Relaxed surfaces of LiS2Al3As2 (Pmc21)

Miller indices refer to the conventional cell with roughly a = 3.9 Å, b = 13.6 Å, c = 6.4 Å. A slab's termination, or an adsorbate's site, needn't be the most stable one. Unless it was free, the lattice is the bulk crystal's, which may come from another functional.

A (010) slab (6 Al, 4 As, 2 Li and 4 S atoms), relaxed in r2SCAN+rVV10:
16
Lattice="3.8728 0 0 0 6.4516 0 0 0 25.371" pbc="T T F"
S 1.936 3.744 6.993
Li 1.936 6.122 7.332
Al 0 3.095 8.053
S 0 0.803 8.165
Al 0 0.085 10.323
As 0 4.09 10.294
As 1.936 0.874 11.54
Al 1.936 3.309 11.52
As 1.936 4.1 13.831
Al 1.936 0.083 13.851
Al 0 3.311 15.048
As 0 0.864 15.077
S 0 4.029 17.206
Al 0 6.321 17.318
Li 1.936 2.896 18.039
S 1.936 0.519 18.378

A (010) slab (12 Al, 8 As, 4 Li and 8 S atoms), relaxed in r2SCAN+rVV10 with the first 16 atoms held:
32
Lattice="3.8728 0 0 0 6.4516 0 0 0 38.9975" pbc="T T F"
Al 1.936 0.051 13.837
As 1.936 4.069 13.842
As 0 0.845 15.057
Al 0 3.292 15.071
S 0 4.008 17.219
Al 0 6.278 17.27
S 1.936 0.543 18.32
Li 1.936 3.036 18.341
S 1.936 3.769 20.677
Li 1.936 6.262 20.657
Al 0 3.052 21.727
S 0 0.782 21.779
Al 0 0.067 23.926
As 0 4.071 23.94
As 1.936 0.843 25.156
Al 1.936 3.276 25.16
S 1.936 3.718 6.997
Li 1.936 6.096 7.33
Al 0 3.068 8.057
S 0 0.776 8.161
Al 0 0.057 10.318
As 0 4.062 10.298
As 1.936 0.849 11.532
Al 1.936 3.285 11.528
Al 1.936 0.059 27.469
As 1.936 4.074 27.465
As 0 0.836 28.699
Al 0 3.283 28.68
S 0 4.002 30.836
Al 0 6.294 30.941
Li 1.936 2.87 31.668
S 1.936 0.492 32.001
